Relaxed point defects in AgIn2AsSe2 (I-4m2)

Each is one defect in a periodic cell, named by the atoms that it adds and removes. Nearby atoms may have rearranged, and its site needn't be the most stable one. Unless it was free, the lattice is the bulk crystal's, which may come from another functional.

One Ag vacancy (Ag8As9In18Se18), relaxed in r2SCAN+rVV10:
53
Lattice="12.7423 0 0 -6.3712 -6.3712 9.246 0 -25.4846 18.4919" pbc="T T T"
As 0 -6.371 4.623
In 0 -8.492 6.169
In 4.302 -8.489 6.181
In 8.44 -8.489 6.181
In 0 -4.251 6.169
Se -2.139 -8.456 7.699
Se 2.139 -8.456 7.699
Se 6.371 -8.275 7.754
Ag 6.371 -10.486 9.123
Ag -2.156 -10.587 9.246
Ag 2.156 -10.587 9.246
Se 0 -10.611 10.781
Se 4.286 -10.603 10.793
Se 8.456 -10.603 10.793
In 0 -12.742 12.332
In 4.251 -12.742 12.323
In 8.492 -12.742 12.323
As -2.128 -16.985 13.869
As 2.128 -16.985 13.869
As 6.371 -16.984 13.88
As -2.129 -12.742 13.858
As 2.129 -12.742 13.858
In -2.113 -19.113 15.403
In 2.113 -19.113 15.403
In 6.371 -19.113 15.405
Se -4.24 -19.113 16.957
Se 0 -19.113 16.973
Se 4.24 -19.113 16.957
Ag 0 -21.37 18.369
Ag -4.216 -21.269 18.492
Ag 4.216 -21.269 18.492
Ag 4.115 -25.485 18.614
Ag 8.628 -25.485 18.614
Se -1.904 -25.485 19.984
Se 1.904 -25.485 19.984
Se 6.371 -25.485 20.011
Se -2.085 -21.253 20.039
Se 2.085 -21.253 20.039
Se 6.371 -21.244 20.027
In -2.118 -27.553 21.557
In 2.118 -27.553 21.557
In 6.371 -27.598 21.581
In -6.371 -23.372 21.581
In -2.118 -23.416 21.557
In 2.118 -23.416 21.557
As -4.243 -27.613 23.115
As 0 -27.614 23.126
As 4.243 -27.613 23.115
In 4.302 -29.738 24.673
In 8.44 -29.738 24.673
Se 6.371 -29.952 26.246
Se -2.139 -29.771 26.191
Se 2.139 -29.771 26.191
